Relaxed structures from a DFT study of a Si dangling bond (backed by two Si and one O) near the interface of HfSiO4 on Si(001)

They can include metastable forms and reference structures, such as a clean host or a free molecule. Learned potentials proposed many of the starting structures, and made any amorphous part.

A reaction's end (H5Hf19O89Si123, net moment 1 μB), relaxed in r2SCAN:
236
Lattice="10.8885 0 0 0 10.8885 0 -1.2979 0.0441 32.6726" pbc="T T T"
O 1.248 3.924 0.131
O 3.599 6.791 0.112
O 9.189 1.445 0.169
Si 0.265 5.21 0.429
Si 5.62 10.265 0.409
Si 4.819 5.743 0.453
Si 10.272 0.288 0.577
Si 8.066 2.532 0.633
Si 7.416 8.654 0.618
Si 2.537 7.897 0.726
Si 2.35 2.906 0.799
Si 9.339 4.18 1.729
Si 6.455 1.248 1.769
Si 6.453 6.865 1.788
Si 3.814 9.542 1.781
Si 1.053 1.33 1.899
Si 9.159 9.567 1.893
Si 3.84 4.194 2.008
Si 1.083 6.712 2.07
Si 7.894 5.484 3.082
Si 5.185 2.683 3.179
Si 10.617 2.789 3.21
Si 5.111 8.164 3.245
Si 10.547 8.174 3.218
Si 2.456 10.868 3.186
Si 7.842 0.037 3.279
Si 2.479 5.456 3.436
Si 6.565 4.09 4.501
Si 3.778 1.37 4.565
Si 9.235 1.431 4.576
Si 9.18 6.819 4.563
Si 1.077 9.531 4.557
Si 6.48 9.533 4.605
Si 1.056 4.07 4.666
Si 3.823 6.866 4.701
Si 10.608 0.032 5.907
Si 7.889 2.768 5.945
Si 5.21 5.431 5.936
Si 10.564 5.472 5.947
Si 5.129 0.017 5.953
Si 2.432 2.7 5.977
Si 2.416 8.212 5.993
Si 7.852 8.17 5.957
Si 1.054 1.361 7.333
Si 6.506 1.398 7.281
Si 3.805 4.101 7.285
Si 9.223 4.122 7.335
Si 1.038 6.835 7.303
Si 6.509 6.813 7.338
Si 9.234 9.56 7.269
Si 3.77 9.576 7.35
Si 7.868 0.02 8.634
Si 2.43 5.469 8.634
Si 2.415 0.027 8.723
Si -0.299 2.743 8.687
Si 5.162 2.751 8.657
Si 7.875 5.465 8.718
Si -0.307 8.202 8.657
Si 5.136 8.184 8.693
Si 3.806 1.416 10.029
Si 9.191 1.381 10.021
Si 1.087 4.123 10.016
Si 3.749 6.827 10.038
Si 9.231 6.863 10.04
Si 6.521 9.561 10.029
Si 6.486 4.105 10.059
Si 1.04 9.535 10.052
Si 5.164 0.047 11.385
Si 7.829 2.71 11.418
Si 2.478 2.793 11.389
Si -0.272 5.495 11.369
Si 5.12 5.48 11.409
Si 2.4 8.175 11.432
Si 7.867 8.2 11.423
Si -0.339 10.901 11.378
Si 1.082 1.391 12.628
Si 9.223 4.129 12.661
Si 3.808 9.57 12.719
Si 6.462 1.37 12.844
Si 3.808 4.137 12.832
Si 1.046 6.814 12.822
Si 6.471 6.845 12.766
Si 9.208 9.57 12.8
Si -0.25 2.769 13.937
Si 2.419 0.055 14.014
Si 7.834 5.412 14.052
Si 5.133 2.76 14.249
Si 2.449 5.49 14.213
Si -0.343 8.182 14.167
Si 5.146 8.257 14.15
Si 7.824 10.876 14.21
Si 9.29 1.458 15.292
Si 1.038 4.049 15.424
Si 9.066 6.836 15.436
Si 1.128 9.569 15.402
Si 3.647 1.398 15.511
Si 6.586 4.086 15.587
Si 3.833 6.887 15.561
Si 6.504 9.508 15.688
Si -0.162 0.195 16.602
Si -0.512 5.321 16.598
Si 5.603 5.888 16.726
Si 8.348 2.973 16.815
Si 2.713 8.547 16.842
Si 4.88 10.806 16.833
Si 1.986 2.45 16.905
Si 7.306 7.557 16.908
O 9.349 4.215 17.25
O 0.873 1.274 17.34
O 3.833 9.656 17.512
H 9.952 10.344 17.627
O 0.306 6.208 17.675
O 5.342 0.829 18.118
O 8.209 2.044 18.113
H 5.225 5.528 18.114
O 2.043 8.239 18.297
O 2.34 2.978 18.387
O 7.619 7.555 18.512
Hf 0.565 7.184 19.333
O 3.138 0.656 19.63
Si 4.772 1.012 19.62
O 9.902 8.584 19.787
O -0.313 0.461 19.857
Hf 8.833 1.727 19.988
Hf 1.51 2.116 20.039
O 9.8 5.899 20.014
Hf 3.182 9.439 19.957
O 4.139 7.748 20.083
O 5.08 2.463 20.232
O -0.119 3.28 20.17
O 7.493 0.401 20.313
O 4.331 5.06 20.255
O 1.939 6.259 20.32
O 8.315 3.648 20.448
Hf 8.226 7.305 20.395
O 1.256 9.213 20.381
Si -0.241 9.854 20.54
O 5.188 10.554 20.49
Si 9.699 4.404 20.735
Si 3.509 6.383 20.738
Si 4.249 3.638 21.026
O 2.705 3.195 21.119
O 7.591 9.008 21.291
Si 6.611 10.379 21.467
O 7.041 6.236 21.662
O 1.387 0.964 21.919
O 9.33 1.67 22.119
O 3.161 9.783 22.078
O -0.636 9.922 22.099
O 9.937 4.749 22.308
O 3.613 6.586 22.316
O 9.291 7.379 22.351
O 4.916 3.894 22.51
O 5.727 9.265 22.622
O 6.917 0.59 22.67
Si 2.666 0.317 22.758
O 3.843 1.367 22.935
Si 8.026 1.684 23.15
Si 9.657 6.058 23.234
Hf 7.347 8.031 23.229
Hf 4.128 8.198 23.347
Hf -0.186 0.4 23.363
O 7.357 3.136 23.379
Hf 6.556 5.053 23.355
O 5.735 6.983 23.913
O 2.072 8.017 24.019
O 1.854 0.036 24.145
O 8.247 5.938 24.071
Hf 4.589 2.698 24.221
O 0.046 6.202 24.182
O 8.917 1.017 24.379
O 7.84 9.184 24.67
Si 1.354 6.831 24.876
O 5.72 1.334 25.014
O -0.233 10.032 24.989
O 5.627 4.402 25.169
O 2.459 5.674 25.176
O 3.974 9.201 25.167
O 3.015 3.123 25.329
Hf 1.742 9.437 25.777
Hf 8.867 10.336 25.861
Si 2.529 4.41 26.192
O 0.986 7.667 26.213
Si 5.939 1.113 26.583
Si 4.55 9.261 26.686
O 7.471 0.728 26.948
O 1.063 4.311 26.898
O -1.048 1.099 27.027
O 5.125 10.707 27.031
O 5.643 8.133 27.068
Hf 5.711 4.433 27.231
O 5.599 2.508 27.29
O 1.144 10.515 27.333
O 3.586 4.643 27.429
O 8.957 9.136 27.417
O 3.171 9.133 27.512
O 7.626 4.711 27.739
Si 0.201 0.719 27.935
O 1.165 2.013 28.298
Si 5.776 7.663 28.645
Hf 0.602 4.091 28.744
O 5.171 6.15 28.669
Hf 8.417 1.073 28.756
O 3.673 0.883 28.92
O 9.576 3.206 28.891
Si 8.463 8.865 28.931
Si 8.656 4.598 28.985
O -0.916 5.606 29.026
O 7.355 7.664 29.023
O -0.583 0.365 29.332
Si 2.409 1.693 29.41
O 7.794 10.239 29.449
O 5.253 3.823 29.535
O 1.623 5.703 29.618
O 4.859 8.583 29.579
Hf 3.301 9.838 29.642
Hf 3.663 5.065 29.68
O 7.163 2.072 29.829
O 2.461 3.3 29.784
O -1.111 8.467 29.83
O 1.613 8.741 29.997
O 1.736 0.544 30.335
O 7.727 4.555 30.329
Si 6.542 3.415 30.43
Hf 0.168 7.044 30.369
Hf 0.299 10.135 30.964
O 3.921 10.315 31.523
O 3.915 5.287 31.618
O -0.95 6.031 31.688
H 6.571 8.292 31.932
O 9.507 10.642 31.867
H 2.719 2.905 32.014
O 6.086 3.233 31.971
O 0.335 8.311 32.087
O 2.039 2.302 32.333
H 1.091 10.622 32.64

A reaction's end (H5Hf19O89Si123, net moment 1 μB), relaxed in HSE06:
236
Lattice="10.8885 0 0 0 10.8885 0 -1.2979 0.0441 32.6726" pbc="T T T"
O 3.357 2.113 0.023
H 4.279 2.389 0.02
O 9.325 1.402 0.132
O 3.637 6.809 0.136
O 1.322 3.949 0.217
Si 4.865 5.778 0.491
Si 5.678 10.301 0.481
Si 0.225 5.132 0.617
Si 10.424 0.344 0.749
Si 8.156 2.437 0.652
Si 2.553 7.901 0.703
Si 7.461 8.684 0.682
Si 2.338 2.977 1.075
Si 6.532 1.244 1.845
Si 9.318 4.114 1.824
Si 6.49 6.886 1.831
Si 3.839 9.546 1.818
Si 9.22 9.6 1.947
Si 3.923 4.266 2.105
Si 1.103 6.749 2.089
Si 1.042 1.421 2.167
Si 7.908 5.493 3.137
Si 5.25 2.702 3.239
Si 5.12 8.17 3.277
Si 10.575 8.192 3.271
Si 2.503 10.878 3.27
Si 7.889 0.037 3.355
Si 10.572 2.84 3.398
Si 2.504 5.519 3.488
Si 3.836 1.386 4.618
Si 6.603 4.105 4.572
Si 9.214 6.825 4.605
Si 1.108 9.534 4.616
Si 6.501 9.534 4.647
Si 9.232 1.427 4.7
Si 1.093 4.128 4.744
Si 3.847 6.894 4.77
Si 5.166 0.032 5.992
Si 10.64 0.034 5.96
Si 2.467 2.718 6.002
Si 7.898 2.789 6.023
Si 5.234 5.452 5.971
Si 10.588 5.51 6.004
Si 2.439 8.234 6.046
Si 7.872 8.171 5.981
Si 6.528 1.403 7.337
Si 3.838 4.107 7.317
Si 9.262 9.555 7.299
Si 1.096 1.371 7.363
Si 9.262 4.136 7.381
Si 6.546 6.812 7.375
Si 1.068 6.855 7.355
Si 3.807 9.59 7.388
Si 7.9 0.023 8.647
Si 2.458 5.475 8.644
Si 2.446 0.041 8.741
Si -0.264 2.751 8.699
Si 5.18 2.762 8.68
Si 7.904 5.475 8.74
Si -0.286 8.216 8.681
Si 5.167 8.19 8.701
Si 3.837 1.421 10.048
Si 9.229 1.38 10.028
Si 1.123 4.125 10.027
Si 3.783 6.825 10.043
Si 6.558 9.559 10.036
Si 6.52 4.103 10.073
Si 9.265 6.866 10.059
Si 1.072 9.54 10.064
Si -0.31 0.016 11.371
Si 5.199 0.048 11.373
Si 7.859 2.706 11.409
Si 2.504 2.796 11.386
Si -0.24 5.497 11.361
Si 5.148 5.481 11.399
Si 2.43 8.174 11.419
Si 7.896 8.203 11.419
Si 1.111 1.39 12.618
Si 9.256 4.125 12.644
Si 3.842 9.567 12.698
Si 6.498 1.362 12.836
Si 3.84 4.133 12.82
Si 1.078 6.814 12.811
Si 6.502 6.842 12.752
Si 9.238 9.571 12.794
Si -0.226 2.765 13.905
Si 2.453 0.051 13.976
Si 7.861 5.409 14.014
Si -0.314 8.183 14.144
Si 5.175 8.257 14.116
Si 5.161 2.753 14.221
Si 2.475 5.485 14.184
Si 7.853 10.872 14.199
Si 9.323 1.46 15.275
Si 1.058 4.044 15.39
Si 9.092 6.83 15.404
Si 1.162 9.578 15.372
Si 3.672 1.386 15.483
Si 6.613 4.084 15.545
Si 3.867 6.883 15.518
Si 6.52 9.499 15.666
Si -0.501 5.303 16.548
Si -0.114 0.208 16.576
Si 5.633 5.884 16.677
Si 8.358 2.978 16.765
Si 2.741 8.531 16.785
Si 4.893 10.793 16.805
Si 2.015 2.453 16.853
Si 7.326 7.549 16.852
O 9.364 4.207 17.22
O 0.91 1.282 17.362
O 3.839 9.647 17.52
H 10.004 10.344 17.596
O 0.305 6.177 17.657
O 5.343 0.817 18.101
O 8.192 2.073 18.087
H 5.255 5.528 18.067
O 2.369 2.991 18.341
O 2.079 8.201 18.253
O 7.631 7.54 18.473
Hf 0.577 7.17 19.273
O 3.138 0.646 19.609
Si 4.768 1.002 19.591
O -0.348 0.457 19.817
O 9.903 8.559 19.756
Hf 3.184 9.411 19.822
Hf 8.811 1.74 19.93
Hf 1.5 2.098 19.922
O 9.798 5.889 19.998
O -0.143 3.253 20.127
O 4.136 7.733 20.075
O 5.067 2.447 20.222
O 7.488 0.402 20.3
O 4.312 5.048 20.251
O 1.928 6.262 20.307
Hf 8.232 7.296 20.326
O 1.259 9.239 20.29
O 8.308 3.65 20.457
Si -0.242 9.849 20.474
O 5.185 10.538 20.456
Si 9.704 4.392 20.705
Si 3.494 6.376 20.716
Si 4.208 3.615 20.99
O 2.673 3.162 21.06
O 7.572 8.984 21.248
Si 6.603 10.362 21.416
O 7.029 6.23 21.644
O 1.359 0.95 21.862
O 3.152 9.759 22.03
O -0.633 9.904 22.038
O 9.301 1.663 22.104
O 9.959 4.735 22.279
O 3.599 6.59 22.297
O 9.263 7.359 22.339
O 4.865 3.87 22.488
O 5.718 9.235 22.59
Si 2.637 0.289 22.675
O 6.892 0.545 22.652
O 3.796 1.35 22.914
Si 7.985 1.658 23.108
Si 9.633 6.031 23.201
Hf 7.32 7.994 23.163
Hf -0.207 0.4 23.273
Hf 6.52 5.044 23.279
Hf 4.107 8.202 23.301
O 7.261 3.074 23.375
O 5.715 6.951 23.871
O 8.224 5.867 24.027
O 2.06 8.003 24.007
O 1.821 10.888 24.062
Hf 4.563 2.655 24.183
O 0.01 6.197 24.171
O 8.874 0.992 24.339
O 7.823 9.103 24.66
Si 1.31 6.831 24.859
O -0.263 10.032 24.931
O 5.582 1.233 25.058
O 5.591 4.367 25.152
O 2.41 5.68 25.187
O 3.956 9.204 25.186
O 3.004 3.137 25.317
Hf 1.726 9.441 25.679
Hf 8.829 10.318 25.752
Si 2.5 4.41 26.177
O 0.94 7.695 26.176
Si 5.852 1.064 26.615
Si 4.502 9.228 26.714
O 7.403 0.671 26.934
O 1.034 4.302 26.896
O 9.792 1.153 26.951
O 5.634 8.12 27.063
O 1.253 10.719 27.116
Hf 5.64 4.393 27.161
O 5.049 10.681 27.189
O 5.534 2.471 27.306
O 3.54 4.651 27.434
O 9.005 9.195 27.39
O 3.159 9.078 27.571
O 7.559 4.638 27.694
Si 0.199 0.76 27.769
O 1.062 2.046 28.352
Si 5.838 7.6 28.61
Hf 8.403 1.062 28.668
Hf 0.518 4.126 28.721
O 5.204 6.101 28.657
O 9.506 3.152 28.869
O 7.436 7.634 28.933
Si 8.5 8.865 28.868
Si 8.532 4.502 28.963
O -0.539 0.245 29.15
O 3.447 0.958 29.104
O -1.066 5.546 29.064
Si 2.216 1.813 29.531
O 7.893 10.223 29.492
O 5.126 3.756 29.622
O 5.018 8.519 29.624
O 7.092 2.022 29.714
Hf 3.652 5.078 29.723
O 1.465 5.739 29.695
Hf 3.597 9.898 29.668
O 2.313 3.409 29.824
O -1.054 8.457 29.795
O 1.831 9.223 30.02
O 7.618 4.475 30.298
Si 6.462 3.313 30.431
Hf -0.091 6.8 30.513
O 1.383 1.018 30.724
Hf 0.169 10.019 30.715
O 3.929 5.348 31.622
O 4.002 10.472 31.566
H 1.661 1.426 31.652
O -1.172 5.918 31.821
O 0.419 8.246 31.943
O 6.115 3.076 31.98
H 6.599 8.332 31.986
O -0.89 10.732 32.166

A reaction's end (H5Hf19O89Si123, net moment 1 μB), relaxed in HSE06:
236
Lattice="10.8885 0 0 0 10.8885 0 -1.2979 0.0441 32.6726" pbc="T T T"
O 3.597 6.82 0.106
O 9.299 1.454 0.167
O 1.216 3.94 0.191
Si 5.639 10.168 0.447
Si 0.261 5.236 0.504
Si 4.819 5.765 0.459
H 5.403 1.973 0.553
Si 8.155 2.528 0.641
Si 7.455 8.617 0.648
Si 10.387 0.365 0.717
Si 2.547 7.929 0.732
Si 2.303 2.927 0.887
Si 6.352 1.365 1.599
Si 9.343 4.202 1.776
Si 6.451 6.862 1.819
Si 3.84 9.531 1.871
Si 9.186 9.598 1.893
Si 3.859 4.206 2.007
Si 1.041 1.424 2.11
Si 1.099 6.76 2.089
Si 7.889 5.495 3.123
Si 5.211 2.724 3.23
Si 10.553 8.206 3.248
Si 2.482 0.008 3.264
Si 7.837 0.041 3.28
Si 10.574 2.864 3.333
Si 5.119 8.153 3.293
Si 2.493 5.479 3.438
Si 3.812 1.404 4.612
Si 9.198 1.444 4.615
Si 6.577 4.112 4.558
Si 9.188 6.84 4.584
Si 1.084 9.545 4.595
Si 6.487 9.551 4.624
Si 1.076 4.125 4.718
Si 3.82 6.862 4.739
Si 10.603 0.053 5.925
Si 5.145 0.037 5.982
Si 2.44 2.728 6.005
Si 7.881 2.785 5.994
Si 5.214 5.454 5.974
Si 10.569 5.511 5.983
Si 2.419 8.225 6.021
Si 7.857 8.192 5.973
Si 1.065 1.374 7.35
Si 6.515 1.404 7.322
Si 3.82 4.11 7.318
Si 1.05 6.853 7.34
Si 9.247 9.57 7.287
Si 9.242 4.133 7.359
Si 6.528 6.825 7.366
Si 3.787 9.582 7.368
Si 2.424 0.037 8.73
Si 7.881 0.028 8.651
Si -0.286 2.755 8.701
Si 5.167 2.761 8.681
Si 2.439 5.48 8.651
Si 7.886 5.475 8.733
Si -0.299 8.221 8.675
Si 5.149 8.195 8.706
Si 3.818 1.416 10.041
Si 9.211 1.383 10.033
Si 1.105 4.125 10.03
Si 3.767 6.828 10.049
Si 6.541 9.562 10.041
Si 6.505 4.105 10.073
Si 9.25 6.866 10.052
Si 1.058 9.54 10.064
Si -0.324 0.017 11.379
Si 5.18 0.049 11.382
Si 7.844 2.71 11.42
Si 2.491 2.794 11.391
Si -0.256 5.499 11.368
Si 5.134 5.481 11.408
Si 2.414 8.177 11.431
Si 7.883 8.2 11.424
Si 1.099 1.388 12.627
Si 9.243 4.126 12.655
Si 3.828 9.567 12.711
Si 6.481 1.364 12.843
Si 3.827 4.131 12.828
Si 1.065 6.812 12.819
Si 6.49 6.839 12.76
Si 9.226 9.568 12.799
Si -0.236 2.765 13.918
Si 2.439 0.049 13.993
Si 7.848 5.407 14.031
Si 5.165 8.254 14.129
Si 5.149 2.754 14.235
Si 2.464 5.483 14.197
Si -0.327 8.179 14.153
Si 7.838 10.869 14.203
Si 9.308 1.456 15.277
Si 1.051 4.042 15.406
Si 9.081 6.828 15.416
Si 1.149 9.567 15.381
Si 3.664 1.386 15.495
Si 3.856 6.88 15.531
Si 6.603 4.08 15.564
Si 6.514 9.496 15.675
Si -0.135 0.196 16.574
Si -0.506 5.306 16.563
Si 5.623 5.884 16.692
Si 8.355 2.97 16.782
Si 2.733 8.532 16.805
Si 4.889 10.79 16.812
Si 2.003 2.443 16.869
Si 7.321 7.547 16.872
O 9.356 4.207 17.223
O 0.895 1.269 17.332
O 3.838 9.644 17.509
H 9.981 10.34 17.596
O 0.305 6.186 17.655
O 5.346 0.811 18.102
O 8.206 2.053 18.091
H 5.242 5.527 18.08
O 2.071 8.206 18.264
O 2.354 2.969 18.356
O 7.632 7.535 18.483
Hf 0.581 7.163 19.291
O 3.146 0.641 19.615
Si 4.777 0.994 19.598
O -0.329 0.443 19.823
O 9.911 8.555 19.759
Hf 8.825 1.719 19.947
Hf 3.19 9.413 19.877
Hf 1.516 2.099 19.978
O 9.81 5.879 19.998
O -0.124 3.251 20.143
O 4.144 7.729 20.067
O 5.081 2.444 20.215
O 4.331 5.045 20.238
O 7.493 0.387 20.295
O 1.944 6.247 20.298
Hf 8.24 7.285 20.347
O 1.264 9.214 20.316
O 8.322 3.634 20.44
Si -0.235 9.837 20.491
O 5.191 10.532 20.463
Si 9.71 4.383 20.71
Si 3.509 6.368 20.713
Si 4.24 3.619 20.992
O 2.702 3.171 21.081
O 7.587 8.979 21.256
Si 6.613 10.353 21.428
O 7.051 6.222 21.648
O 1.378 0.943 21.879
O 3.159 9.754 22.043
O -0.625 9.896 22.05
O 9.32 1.645 22.1
O 9.953 4.726 22.282
O 3.61 6.578 22.291
O 9.287 7.353 22.335
O 4.904 3.873 22.482
O 6.909 0.549 22.647
O 5.729 9.232 22.593
Si 2.653 0.285 22.705
O 3.817 1.341 22.917
Si 8.01 1.65 23.115
Si 9.654 6.028 23.206
Hf 7.337 7.991 23.176
Hf -0.194 0.381 23.301
Hf 6.555 5.028 23.313
Hf 4.123 8.183 23.316
O 7.327 3.089 23.358
O 5.731 6.948 23.875
O 8.247 5.889 24.04
O 2.073 7.978 24.012
O 1.835 10.885 24.088
Hf 4.572 2.673 24.177
O 0.04 6.169 24.162
O 8.897 0.973 24.341
O 7.84 9.107 24.656
Si 1.337 6.799 24.864
O -0.246 10.008 24.939
O 5.671 1.304 25.006
O 5.625 4.37 25.151
O 2.439 5.651 25.193
O 3.951 9.184 25.166
O 3.017 3.107 25.309
Hf 1.724 9.411 25.709
Hf 8.85 10.293 25.786
Si 2.539 4.379 26.188
O 0.953 7.655 26.181
Si 5.901 1.083 26.563
Si 4.507 9.256 26.689
O 7.428 0.643 26.906
O 9.809 1.145 26.944
O 1.084 4.255 26.91
O 5.626 8.152 27.069
O 5.041 10.721 27.052
Hf 5.715 4.409 27.194
O 1.157 10.573 27.221
O 5.643 2.479 27.298
O 3.602 4.6 27.422
O 8.971 9.157 27.409
O 3.143 9.093 27.524
O 7.638 4.715 27.694
Si 0.18 0.737 27.812
O 1.122 1.973 28.355
O 5.18 6.117 28.64
Si 5.776 7.628 28.619
Hf 8.387 1.077 28.662
Hf 0.609 4.069 28.748
O 9.577 3.203 28.838
Si 8.662 4.595 28.936
Si 8.452 8.873 28.9
O 3.545 0.791 29.047
O -0.905 5.599 29.032
O 7.359 7.67 28.991
O -0.618 0.293 29.184
Si 2.316 1.657 29.51
O 7.832 10.25 29.466
O 5.276 3.799 29.558
O 1.618 5.674 29.649
O 4.876 8.529 29.589
Hf 3.688 5.004 29.717
Hf 3.32 9.734 29.675
O 7.202 2.078 29.791
O 2.426 3.27 29.794
O -1.115 8.477 29.831
O 1.579 8.73 29.919
O 7.752 4.567 30.28
Si 6.592 3.414 30.424
Hf 0.172 6.969 30.396
O 1.568 0.603 30.53
Hf 0.142 10.038 30.72
O 3.943 5.359 31.61
O 3.818 10.188 31.581
O -0.92 6.053 31.74
H 1.654 1.472 31.955
O 6.215 3.249 31.969
H 6.597 8.241 31.963
O 0.397 8.398 32.058
O -0.972 10.805 32.093
O 1.933 2.263 32.435
